Relaxed crystal structures

TaS2 (P-62c), relaxed in r2SCAN+rVV10:
{"group": "P-62c", "cell": {"a": 8.799, "c": 12.747}, "sites": [["Ta", "2b", 0, 0, 0.25], ["Ta", "6h", 0.2869, 0.8578, 0.25], ["Ta", "6h", 0.714, 0.1422, 0.25], ["S", "4f", "1/3", "2/3", 0.1275], ["S", "12i", 0.1897, 0.239, 0.1284], ["S", "12i", 0.4765, 0.0961, 0.1278]]}

TaS2 (Ama2), relaxed in r2SCAN+rVV10:
{"group": "Ama2", "cell": {"a": 12.774, "b": 20.729, "c": 11.99}, "sites": [["Ta", "4b", 0.25, 0.0122, 0], ["Ta", "4b", 0.25, 0.0502, 0.2685], ["Ta", "4b", 0.25, 0.0884, 0.5384], ["Ta", "4b", 0.25, 0.1265, 0.8075], ["Ta", "4b", 0.25, 0.1655, 0.0765], ["Ta", "4b", 0.25, 0.2036, 0.3448], ["Ta", "4b", 0.25, 0.243, 0.6154], ["Ta", "4b", 0.25, 0.2813, 0.8842], ["Ta", "4b", 0.25, 0.3188, 0.1529], ["Ta", "4b", 0.25, 0.3579, 0.4229], ["Ta", "4b", 0.25, 0.3957, 0.6927], ["Ta", "4b", 0.25, 0.4351, 0.9602], ["Ta", "4b", 0.25, 0.4726, 0.2299], ["S", "8c", 0.1273, 0.1013, 0.9617], ["S", "8c", 0.1272, 0.332, 0.5768], ["S", "8c", 0.1271, 0.3704, 0.8467], ["S", "8c", 0.1281, 0.0245, 0.4228], ["S", "8c", 0.1281, 0.0626, 0.6923], ["S", "8c", 0.1276, 0.1396, 0.2303], ["S", "8c", 0.1282, 0.178, 0.4998], ["S", "8c", 0.1278, 0.2545, 0.038], ["S", "8c", 0.1281, 0.4085, 0.1144], ["S", "8c", 0.1282, 0.4476, 0.3841], ["S", "8c", 0.129, 0.2166, 0.7686], ["S", "8c", 0.1288, 0.2937, 0.308], ["S", "8c", 0.1288, 0.4851, 0.6536]]}

Ta2S (P4/ncc), relaxed in r2SCAN+rVV10:
{"group": "P4/ncc", "origin": 2, "cell": {"a": 7.397, "c": 19.911}, "sites": [["Ta", "4c", 0.25, 0.25, 0.0391], ["Ta", "16g", 0.6501, 0.0498, 0.0383], ["Ta", "4c", 0.25, 0.25, 0.878], ["Ta", "16g", 0.6502, 0.0494, 0.877], ["S", "4c", 0.25, 0.25, 0.1758], ["S", "16g", 0.6508, 0.0496, 0.1729]]}

TaS2 (P-6c2), relaxed in r2SCAN+rVV10:
{"group": "P-6c2", "cell": {"a": 8.799, "c": 12.749}, "sites": [["Ta", "2b", 0, 0, 0.25], ["Ta", "6k", 0.285, 0.8569, 0.25], ["Ta", "6k", 0.7135, 0.1428, 0.25], ["S", "4h", "1/3", "2/3", 0.1288], ["S", "12l", 0.1914, 0.2379, 0.1279], ["S", "12l", 0.4751, 0.0952, 0.1278]]}

TaS2 (P-6c2), relaxed in optB88-vdW:
{"group": "P-6c2", "cell": {"a": 8.833, "c": 12.709}, "sites": [["Ta", "2b", 0, 0, 0.25], ["Ta", "6k", 0.2854, 0.8573, 0.25], ["Ta", "6k", 0.713, 0.1432, 0.25], ["S", "4h", "1/3", "2/3", 0.1275], ["S", "12l", 0.1918, 0.2378, 0.1266], ["S", "12l", 0.4747, 0.0949, 0.1262]]}
